Relaxed crystal structures

Al3O5 (Immm), relaxed in r2SCAN:
{"group": "Immm", "cell": {"a": 2.762, "b": 3.689, "c": 14.173}, "sites": [["Al", "2a", 0, 0, 0], ["Al", "4i", 0, 0, 0.1916], ["O", "2d", 0.5, 0, 0.5], ["O", "4j", 0.5, 0, 0.0963], ["O", "4j", 0.5, 0, 0.283]]}

Al3O5 (C2/m), relaxed in r2SCAN:
{"group": "C2/m", "cell": {"a": 14.464, "b": 3.73, "c": 5.41, "beta": 100.84}, "sites": [["Al", "4i", 0, 0, 0.2384], ["Al", "4i", 0.1923, 0, 0.3438], ["Al", "4i", 0.1919, 0, 0.8481], ["O", "4i", 0.0001, 0.5, 0.14], ["O", "4i", 0.1018, 0, 0.0515], ["O", "4i", 0.0902, 0, 0.5446], ["O", "4i", 0.2848, 0, 0.1436], ["O", "4i", 0.2816, 0, 0.6402]]}

Al3O5 (P-1), relaxed in r2SCAN:
{"group": "P-1", "cell": {"a": 2.892, "b": 5.6, "c": 39.534, "alpha": 92.28, "beta": 92.08, "gamma": 90}, "sites": [["Al", "2i", 0.0475, 0.2712, 0.0925], ["Al", "2i", 0.0917, 0.7847, 0.1812], ["Al", "2i", 0.1283, 0.563, 0.2549], ["Al", "2i", 0.1545, 0.0769, 0.3077], ["Al", "2i", 0.1909, 0.8567, 0.381], ["Al", "2i", 0.2367, 0.3564, 0.4732], ["Al", "2i", 0.2731, 0.1365, 0.5466], ["Al", "2i", 0.2992, 0.6502, 0.5992], ["Al", "2i", 0.3357, 0.4302, 0.6726], ["Al", "2i", 0.3813, 0.9318, 0.7646], ["Al", "2i", 0.4172, 0.707, 0.8366], ["Al", "2i", 0.445, 0.2227, 0.8924], ["O", "2i", 0.0679, 0.7879, 0.1333], ["O", "2i", 0.0705, 0.2795, 0.1387], ["O", "2i", 0.1164, 0.8279, 0.2309], ["O", "2i", 0.118, 0.2459, 0.9838], ["O", "2i", 0.1181, 0.2802, 0.2342], ["O", "2i", 0.142, 0.2545, 0.0143], ["O", "2i", 0.1648, 0.3597, 0.3283], ["O", "2i", 0.1666, 0.813, 0.3319], ["O", "2i", 0.2132, 0.3661, 0.4259], ["O", "2i", 0.2144, 0.8472, 0.4283], ["O", "2i", 0.2611, 0.4002, 0.5223], ["O", "2i", 0.2629, 0.8538, 0.526], ["O", "2i", 0.3095, 0.9329, 0.6198], ["O", "2i", 0.3113, 0.3865, 0.6235], ["O", "2i", 0.3579, 0.9389, 0.7173], ["O", "2i", 0.3592, 0.4212, 0.72], ["O", "2i", 0.4058, 0.9747, 0.8138], ["O", "2i", 0.4074, 0.4234, 0.8169], ["O", "2i", 0.4553, 0.5113, 0.9132], ["O", "2i", 0.4556, 0.9482, 0.9139]]}

Al3O5 (P-1), relaxed in r2SCAN:
{"group": "P-1", "cell": {"a": 4.783, "b": 4.784, "c": 31.142, "alpha": 88.33, "beta": 90.36, "gamma": 119.99}, "sites": [["Al", "2i", 0.3328, 0.6649, 0.0079], ["Al", "2i", 0.6611, 0.316, 0.0773], ["Al", "2i", -0.0044, -0.0139, 0.0616], ["Al", "2i", -0.0105, -0.033, 0.1467], ["Al", "2i", 0.3239, 0.6371, 0.131], ["Al", "2i", 0.3177, 0.618, 0.2163], ["Al", "2i", 0.6523, 0.2882, 0.2001], ["Al", "2i", 0.6461, 0.2692, 0.2848], ["Al", "2i", -0.0195, -0.0608, 0.27], ["Al", "2i", -0.0251, -0.0794, 0.3534], ["Al", "2i", 0.3085, 0.5888, 0.3449], ["Al", "2i", 0.6391, 0.2455, 0.3882], ["O", "2i", 0.3581, 0.3255, 0.0347], ["O", "2i", 0.6642, 0.0195, 0.0347], ["O", "2i", 0.9702, 0.6316, 0.0347], ["O", "2i", 0.2986, -0.0234, 0.1041], ["O", "2i", -0.0075, 0.2826, 0.1041], ["O", "2i", 0.6864, 0.6705, 0.1041], ["O", "2i", 0.0149, 0.6276, 0.1735], ["O", "2i", 0.3208, 0.3217, 0.1735], ["O", "2i", 0.6267, 0.9335, 0.1735], ["O", "2i", 0.9547, 0.2774, 0.2429], ["O", "2i", 0.6504, 0.5854, 0.2429], ["O", "2i", 0.3424, -0.027, 0.2429], ["O", "2i", 0.6675, -0.07, 0.3128], ["O", "2i", -0.0226, 0.6187, 0.3128], ["O", "2i", 0.2878, 0.2398, 0.3128], ["O", "2i", 0.6303, 0.5945, 0.3814], ["O", "2i", 0.2921, 0.8903, 0.3814], ["O", "2i", -0.0035, 0.2561, 0.3819], ["O", "2i", 0.5852, 0.2294, 0.4602], ["O", "2i", 0.3365, 0.1772, 0.4771]]}

Al3O5 (C2/m), relaxed in r2SCAN:
{"group": "C2/m", "cell": {"a": 32.987, "b": 2.917, "c": 14.311, "beta": 106.17}, "sites": [["Al", "4i", 0.0043, 0, 0.3341], ["Al", "4i", 0.1258, 0, 0.9135], ["Al", "4i", 0.1388, 0, 0.5223], ["Al", "4i", 0.1464, 0, 0.2132], ["Al", "4i", 0.1607, 0, 0.7518], ["Al", "4i", 0.2727, 0, 0.8217], ["Al", "4i", 0.282, 0, 0.3741], ["Al", "4i", 0.2879, 0, 0.0552], ["Al", "4i", 0.3, 0, 0.598], ["Al", "4i", 0.4113, 0, 0.6743], ["Al", "4i", 0.4347, 0, 0.2223], ["Al", "4i", 0.4461, 0, 0.4652], ["O", "4i", 0.0289, 0, 0.1019], ["O", "4i", 0.0353, 0, 0.4686], ["O", "4i", 0.0351, 0, 0.785], ["O", "4i", 0.0484, 0, 0.0419], ["O", "4i", 0.1085, 0, 0.3933], ["O", "4i", 0.1105, 0, 0.7748], ["O", "4i", 0.1803, 0, 0.9666], ["O", "4i", 0.1806, 0, 0.6491], ["O", "4i", 0.1817, 0, 0.3365], ["O", "4i", 0.2457, 0, 0.5887], ["O", "4i", 0.2478, 0, 0.244], ["O", "4i", 0.2513, 0, 0.9259], ["O", "4i", 0.3179, 0, 0.1857], ["O", "4i", 0.3232, 0, 0.499], ["O", "4i", 0.3275, 0, 0.8365], ["O", "4i", 0.3876, 0, 0.7715], ["O", "4i", 0.3899, 0, 0.4408], ["O", "4i", 0.4008, 0, 0.0832], ["O", "4i", 0.464, 0, 0.3596], ["O", "4i", 0.4652, 0, 0.6895]]}

Al3O5 (P-1), relaxed in r2SCAN:
{"group": "P-1", "cell": {"a": 4.79, "b": 4.797, "c": 20.739, "alpha": 92.25, "beta": 85.63, "gamma": 120.12}, "sites": [["Al", "2i", 0.3297, 0.6667, 0.0119], ["Al", "2i", 0.6292, 0.3342, 0.1162], ["Al", "2i", 0.9696, 0.0005, 0.0926], ["Al", "2i", 0.9286, 0.0013, 0.2208], ["Al", "2i", 0.2691, 0.6679, 0.1971], ["Al", "2i", 0.2288, 0.6697, 0.3262], ["Al", "2i", 0.5684, 0.3351, 0.2996], ["Al", "2i", 0.5329, 0.3363, 0.4242], ["Al", "2i", 0.867, 0.0039, 0.4121], ["O", "2i", 0.3437, 0.3335, 0.0522], ["O", "2i", 0.6496, 0.0277, 0.0522], ["O", "2i", 0.9558, 0.6397, 0.0522], ["O", "2i", 0.2553, 0.0013, 0.1567], ["O", "2i", 0.9491, 0.3069, 0.1566], ["O", "2i", 0.6433, 0.695, 0.1566], ["O", "2i", 0.9431, 0.6676, 0.2609], ["O", "2i", 0.2489, 0.3637, 0.2608], ["O", "2i", 0.5544, 0.9741, 0.2609], ["O", "2i", 0.8547, 0.3304, 0.3657], ["O", "2i", 0.555, 0.6466, 0.3653], ["O", "2i", 0.2388, 0.0323, 0.3647], ["O", "2i", 0.5199, 0.0037, 0.4652], ["O", "2i", 0.8467, 0.6823, 0.465], ["O", "2i", 0.1784, 0.3179, 0.4656]]}

Al3O5 (C2/m), relaxed in r2SCAN:
{"group": "C2/m", "cell": {"a": 15.106, "b": 2.895, "c": 6.863, "beta": 97.29}, "sites": [["Al", "4i", 0.0724, 0, 0.3102], ["Al", "4i", 0.2579, 0, 0.684], ["Al", "4i", 0.3952, 0, 0.1075], ["O", "4i", 0.0422, 0, 0.8248], ["O", "4i", 0.1852, 0, 0.4413], ["O", "4i", 0.2917, 0, 0.194], ["O", "4i", 0.3815, 0, 0.8429], ["O", "4i", 0.4548, 0, 0.5256]]}

Al2O2(O2) (P-1), relaxed in r2SCAN:
{"group": "P-1", "cell": {"a": 4.871, "b": 4.835, "c": 7.843, "alpha": 84.57, "beta": 101.73, "gamma": 119.44}, "sites": [["Al", "2i", 0.3445, 0.6698, 0.0424], ["Al", "2i", 0.7594, 0.3401, 0.2965], ["Al", "2i", 0.0878, 0.0069, 0.2638], ["O", "2i", 0.4024, 0.332, 0.1416], ["O", "2i", 0.7172, 0.0333, 0.1375], ["O", "2i", 0.0143, 0.6445, 0.1397], ["O", "2i", 0.4649, 0.0208, 0.4078], ["O", "2i", 0.1131, 0.3178, 0.4072], ["O", "2i", 0.822, 0.6893, 0.4058]]}

Al3O5 (C2/m), relaxed in r2SCAN+rVV10:
{"group": "C2/m", "cell": {"a": 15.096, "b": 2.891, "c": 6.833, "beta": 97.34}, "sites": [["Al", "4i", 0.0724, 0, 0.3106], ["Al", "4i", 0.2583, 0, 0.6847], ["Al", "4i", 0.3952, 0, 0.1085], ["O", "4i", 0.042, 0, 0.8242], ["O", "4i", 0.1851, 0, 0.4421], ["O", "4i", 0.2913, 0, 0.1929], ["O", "4i", 0.3816, 0, 0.843], ["O", "4i", 0.4545, 0, 0.5241]]}
